Relaxed structures: Fm-3m Al(111) on R-3c GaF3(0001)

6 cells of Al(111) on 2 of GaF3(0001), with [1-21] along [11-20]; the film is strained by −0.9% and −0.9% in the plane and +0.9% along its normal. The learned potential PET-MAD placed the film on the substrate, for up to three pairs of terminations. DFT then relaxed up to 6 Å on each side of the interface, with the rest of the substrate held and the rest of the film rigid, and the same atoms of each slab alone.

The interface (36 Al, 54 F and 18 Ga atoms), relaxed in r2SCAN+rVV10:
108
Lattice="-2.4146 4.1822 0 -7.2437 -4.1822 0 0 0 48" pbc="T T F"
F -2.761 1.756 6.808
Ga -2.942 1.624 8.51
F -4.866 1.696 8.97
F -6.285 -0.956 9.051
F -1.159 1.669 9.249
F -3.13 -0.043 9.258
F -3.103 3.182 9.514
Ga -7.276 -1.469 10.368
Ga -2.387 -1.306 10.407
F -6.594 -2.882 11.369
F -3.976 -1.255 11.4
F -8.738 -1.246 11.513
F -6.412 -0.147 11.51
F -4.171 1.428 11.476
F -1.612 -0.072 11.613
Ga -4.849 0.008 12.539
Ga -0.009 0.009 12.6
F -5.455 -1.404 13.647
F -8.13 0.139 13.671
F -3.324 0.142 13.663
F -5.721 1.26 13.661
F -0.863 1.294 13.683
F -3.064 2.785 13.669
Ga -4.829 -2.788 14.769
Ga -2.415 1.394 14.769
F -6.365 -2.66 15.868
F -3.95 -1.522 15.868
F -6.586 0 15.868
F -1.757 0 15.868
F -3.951 1.522 15.868
F -1.536 2.66 15.868
Ga -7.244 -1.394 16.966
Ga -2.415 -1.394 16.966
F -7.901 -2.788 18.065
F -5.708 -1.266 18.065
F -8.122 -0.128 18.065
F -3.293 -0.128 18.065
F -5.487 1.394 18.065
F -3.293 2.916 18.065
Ga -4.829 0 19.164
Ga 0 0 19.164
F -6.365 -2.916 20.263
F -4.172 -1.394 20.263
F -6.365 0.128 20.263
F -1.536 0.128 20.263
F -3.951 1.266 20.263
F -1.757 2.788 20.263
Ga -4.829 -2.788 21.362
Ga -2.415 1.394 21.362
F -8.112 -2.63 22.44
F -3.081 -0.002 22.444
F -5.697 -1.515 22.456
F -7.879 0.004 22.467
F -5.719 1.517 22.451
F -3.309 2.627 22.46
Ga -2.449 -1.391 23.545
Ga -7.21 -1.397 23.552
F -6.515 -2.794 24.635
F -8.744 -1.265 24.619
F -4.003 -1.269 24.639
F -1.501 -0.132 24.552
F -4.256 1.392 24.644
F -6.395 -0.15 24.755
Ga -9.641 -0.017 25.686
Ga -4.836 0.009 25.78
F -3.193 0.059 26.655
F -0.866 1.298 26.659
F -3.127 2.754 26.682
F -5.527 -1.266 27.035
F -8.269 0.019 27.06
F -5.484 1.318 27.07
Ga -2.391 1.362 27.851
Al -5.628 -1.358 28.88
Al -8.135 0.059 28.9
Al -5.607 1.471 28.915
Al -7.865 -2.556 29.781
Al -3.466 -0.054 29.796
Al -3.328 3.017 29.767
Al -6.449 0.042 31.781
Al -6.417 -2.706 32.038
Al -4.089 -1.363 32.047
Al -8.881 -1.267 32.001
Al -1.672 0.13 32.02
Al -4.1 1.496 31.997
Al -7.308 -4.05 34.339
Al -4.893 -2.656 34.339
Al -7.308 -1.262 34.339
Al -2.479 -1.262 34.339
Al -4.893 0.132 34.339
Al -2.479 1.526 34.339
Al -8.113 -2.656 36.655
Al -5.698 -1.262 36.655
Al -8.113 0.132 36.655
Al -3.283 0.132 36.655
Al -5.698 1.526 36.655
Al -3.283 2.92 36.655
Al -6.498 -2.66 38.966
Al -8.912 -1.266 38.966
Al -4.083 -1.266 38.966
Al -6.498 0.128 38.966
Al -1.669 0.128 38.966
Al -4.083 1.522 38.966
Al -7.301 -4.061 41.296
Al -4.887 -2.666 41.296
Al -7.301 -1.272 41.296
Al -2.472 -1.272 41.296
Al -4.887 0.122 41.296
Al -2.472 1.516 41.296

The slab of R-3c GaF3(0001) alone (54 F and 18 Ga atoms), relaxed in r2SCAN+rVV10:
72
Lattice="-2.4146 4.1822 0 -7.2437 -4.1822 0 0 0 35.84" pbc="T T F"
F -2.761 1.756 6.667
Ga -2.942 1.624 8.369
F -4.866 1.696 8.829
F -6.285 -0.956 8.91
F -3.13 -0.043 9.117
F -1.159 1.669 9.108
F -3.103 3.182 9.373
Ga -7.276 -1.469 10.227
Ga -2.387 -1.306 10.266
F -6.594 -2.882 11.228
F -3.976 -1.255 11.259
F -4.171 1.428 11.335
F -8.738 -1.246 11.372
F -6.412 -0.147 11.369
F -1.612 -0.072 11.472
Ga -4.849 0.008 12.398
Ga -0.009 0.009 12.459
F -5.455 -1.404 13.506
F -8.13 0.139 13.53
F -3.324 0.142 13.522
F -5.721 1.26 13.52
F -0.863 1.294 13.542
F -3.064 2.785 13.528
Ga -4.829 -2.788 14.628
Ga -2.415 1.394 14.628
F -6.365 -2.66 15.727
F -3.95 -1.522 15.727
F -6.586 0 15.727
F -1.757 0 15.727
F -3.951 1.522 15.727
F -1.536 2.66 15.727
Ga -7.244 -1.394 16.826
Ga -2.415 -1.394 16.826
F -7.901 -2.788 17.924
F -5.708 -1.266 17.924
F -8.122 -0.128 17.924
F -3.293 -0.128 17.924
F -5.487 1.394 17.924
F -3.293 2.916 17.924
Ga -4.829 0 19.023
Ga 0 0 19.023
F -6.365 -2.916 20.122
F -4.172 -1.394 20.122
F -6.365 0.128 20.122
F -1.536 0.128 20.122
F -3.951 1.266 20.122
F -1.757 2.788 20.122
Ga -4.829 -2.788 21.221
Ga -2.415 1.394 21.221
F -8.122 -2.634 22.314
F -5.701 -1.546 22.329
F -7.868 -0.002 22.329
F -3.11 0.007 22.304
F -5.728 1.56 22.332
F -3.312 2.661 22.291
Ga -7.219 -1.399 23.442
Ga -2.426 -1.356 23.395
F -1.523 -0.031 24.377
F -4.166 1.407 24.43
F -8.791 -1.278 24.488
F -6.276 -0.182 24.493
F -6.559 -2.802 24.573
F -3.865 -1.263 24.673
Ga -0.062 -0.024 25.582
Ga -4.714 0.101 25.631
F -3.576 2.824 26.472
F -3.149 0.378 26.681
F -0.718 1.242 26.774
F -8.618 -0.587 26.976
F -5.761 0.228 26.995
Ga -2.293 1.911 27.459
F -2.469 1.859 29.157

The strained slab of Fm-3m Al(111) alone (36 Al atoms), relaxed in r2SCAN+rVV10:
36
Lattice="-2.4146 4.1822 0 -7.2437 -4.1822 0 0 0 25.6" pbc="T T F"
Al -8.057 -2.748 6.953
Al -5.642 -1.354 6.953
Al -8.057 0.04 6.953
Al -3.228 0.04 6.953
Al -5.642 1.434 6.953
Al -3.228 2.828 6.953
Al -6.449 -2.744 9.335
Al -8.864 -1.35 9.335
Al -4.035 -1.35 9.335
Al -6.449 0.044 9.335
Al -1.62 0.044 9.335
Al -4.035 1.438 9.335
Al -7.262 -4.125 11.642
Al -4.847 -2.73 11.642
Al -7.262 -1.336 11.642
Al -2.433 -1.336 11.642
Al -4.847 0.058 11.642
Al -2.433 1.452 11.642
Al -8.067 -2.73 13.958
Al -5.652 -1.336 13.958
Al -8.067 0.058 13.958
Al -3.238 0.058 13.958
Al -5.652 1.452 13.958
Al -3.238 2.846 13.958
Al -6.452 -2.735 16.269
Al -8.867 -1.341 16.269
Al -4.037 -1.341 16.269
Al -6.452 0.053 16.269
Al -1.623 0.053 16.269
Al -4.037 1.447 16.269
Al -7.256 -4.135 18.599
Al -4.841 -2.741 18.599
Al -7.256 -1.347 18.599
Al -2.427 -1.347 18.599
Al -4.841 0.047 18.599
Al -2.427 1.441 18.599

The interface (36 Al, 54 F and 18 Ga atoms), relaxed in r2SCAN+rVV10:
108
Lattice="-2.4146 4.1822 0 -7.2437 -4.1822 0 0 0 48" pbc="T T F"
F -2.35 1.768 7.347
F -6.231 1.09 7.556
F -6.627 -2.893 7.939
Ga -5.06 -2.871 8.738
Ga -2.309 1.433 9.011
F -3.035 -0.051 9.79
F -7.895 -0.137 9.9
F -3.34 2.666 9.905
F -5.657 -1.535 9.987
F -5.805 1.536 10.007
F -0.857 1.457 10.087
Ga -4.891 2.735 11.035
Ga -7.169 -1.378 11.086
F -1.539 -0.184 12.113
F -4.158 1.381 12.141
F -6.571 -2.794 12.177
F -8.748 -1.25 12.152
F -3.959 -1.239 12.166
F -6.358 -0.098 12.175
Ga -2.424 4.17 13.247
Ga -4.825 0.012 13.27
F -5.487 -1.394 14.35
F -8.122 0.128 14.35
F -3.293 0.128 14.35
F -5.708 1.266 14.35
F -0.879 1.266 14.35
F -3.072 2.788 14.35
Ga -4.829 -2.788 15.448
Ga -2.415 1.394 15.448
F -6.365 -2.66 16.547
F -3.95 -1.522 16.547
F -6.586 0 16.547
F -1.757 0 16.547
F -3.951 1.522 16.547
F -1.536 2.66 16.547
Ga -7.244 -1.394 17.646
Ga -2.415 -1.394 17.646
F -7.901 -2.788 18.745
F -5.708 -1.266 18.745
F -8.122 -0.128 18.745
F -3.293 -0.128 18.745
F -5.487 1.394 18.745
F -3.293 2.916 18.745
Ga -4.829 0 19.844
Ga 0 0 19.844
F -6.365 -2.916 20.943
F -4.172 -1.394 20.943
F -6.365 0.128 20.943
F -1.536 0.128 20.943
F -3.951 1.266 20.943
F -1.757 2.788 20.943
Ga -4.837 -2.79 22.034
Ga -2.404 1.396 22.038
F -7.87 0.006 23.148
F -3.086 -0.003 23.111
F -5.714 1.516 23.113
F -3.298 2.67 23.09
F -8.133 -2.632 23.16
F -5.702 -1.549 23.168
Ga -4.836 2.778 24.177
Ga -7.228 -1.376 24.271
F -4.124 1.396 25.236
F -8.746 -1.165 25.345
F -1.554 -0.163 25.273
F -6.66 -2.741 25.448
F -3.874 -1.318 25.404
F -6.297 -0.142 25.375
Ga -4.7 0.069 26.446
Ga -0.118 -0.029 26.49
F -2.358 1.384 27.171
F -7.353 -0.19 27.934
F -5.782 -2.063 27.957
Al -2.366 1.383 28.891
Al -4.626 0.076 29.015
Al -7.207 -1.597 29.114
Al -7.06 1.259 29.098
Al -2.582 4.056 29.069
Al -4.845 2.735 29.228
Al -6.349 -0.174 31.341
Al -6.333 -2.942 31.353
Al -1.561 2.685 31.427
Al -3.963 -1.511 31.471
Al -1.561 -0.068 31.477
Al -3.955 1.299 31.46
Al -7.975 -2.91 33.736
Al -5.56 -1.516 33.736
Al -7.975 -0.122 33.736
Al -3.146 -0.122 33.736
Al -5.56 1.272 33.736
Al -3.146 2.666 33.736
Al -7.17 -1.516 36.052
Al -9.585 -0.122 36.052
Al -4.755 -0.122 36.052
Al -7.17 1.272 36.052
Al -2.341 1.272 36.052
Al -4.755 2.666 36.052
Al -6.366 -2.904 38.363
Al -8.781 -1.51 38.363
Al -3.952 -1.51 38.363
Al -6.366 -0.116 38.363
Al -1.537 -0.116 38.363
Al -3.952 1.278 38.363
Al -7.981 -2.9 40.693
Al -5.566 -1.506 40.693
Al -7.981 -0.112 40.693
Al -3.152 -0.112 40.693
Al -5.566 1.282 40.693
Al -3.152 2.676 40.693

The slab of R-3c GaF3(0001) alone (54 F and 18 Ga atoms), relaxed in r2SCAN+rVV10:
72
Lattice="-2.4146 4.1822 0 -7.2437 -4.1822 0 0 0 34.56" pbc="T T F"
F -2.35 1.768 6.966
F -6.231 1.09 7.174
F -6.627 -2.893 7.558
Ga -5.06 -2.871 8.357
Ga -2.309 1.433 8.629
F -3.035 -0.051 9.408
F -7.895 -0.137 9.518
F -3.34 2.666 9.524
F -5.657 -1.535 9.606
F -5.805 1.536 9.626
F -0.857 1.457 9.706
Ga -7.169 -1.378 10.705
Ga -4.891 2.735 10.654
F -1.539 -0.184 11.732
F -6.571 -2.794 11.795
F -8.748 -1.25 11.77
F -3.959 -1.239 11.785
F -6.358 -0.098 11.793
F -4.158 1.381 11.76
Ga -4.825 0.012 12.888
Ga -2.424 4.17 12.865
F -5.487 -1.394 13.968
F -8.122 0.128 13.968
F -3.293 0.128 13.968
F -5.708 1.266 13.968
F -0.879 1.266 13.968
F -3.072 2.788 13.968
Ga -4.829 -2.788 15.067
Ga -2.415 1.394 15.067
F -6.365 -2.66 16.166
F -3.95 -1.522 16.166
F -6.586 0 16.166
F -1.757 0 16.166
F -3.951 1.522 16.166
F -1.536 2.66 16.166
Ga -7.244 -1.394 17.265
Ga -2.415 -1.394 17.265
F -7.901 -2.788 18.363
F -5.708 -1.266 18.363
F -8.122 -0.128 18.363
F -3.293 -0.128 18.363
F -5.487 1.394 18.363
F -3.293 2.916 18.363
Ga -4.829 0 19.462
Ga 0 0 19.462
F -6.365 -2.916 20.561
F -4.172 -1.394 20.561
F -6.365 0.128 20.561
F -1.536 0.128 20.561
F -3.951 1.266 20.561
F -1.757 2.788 20.561
Ga -2.419 1.388 21.642
Ga -4.821 -2.782 21.669
F -7.897 -0.001 22.746
F -0.878 1.504 22.714
F -3.288 2.653 22.72
F -5.735 -1.551 22.769
F -3.099 0.023 22.761
F -5.713 1.596 22.799
Ga -7.308 -1.425 23.838
Ga -2.349 -1.316 23.863
F -6.361 -0.083 24.835
F -1.439 -0.081 24.848
F -8.835 -1.289 24.909
F -6.62 -2.668 25.043
F -4.158 1.462 25.039
F -3.877 -1.262 25.055
Ga -4.895 0.017 25.891
Ga -9.46 0.017 26.151
F -7.895 0.139 26.949
F -1.048 -0.151 27.338
F -4.861 -0.024 27.582
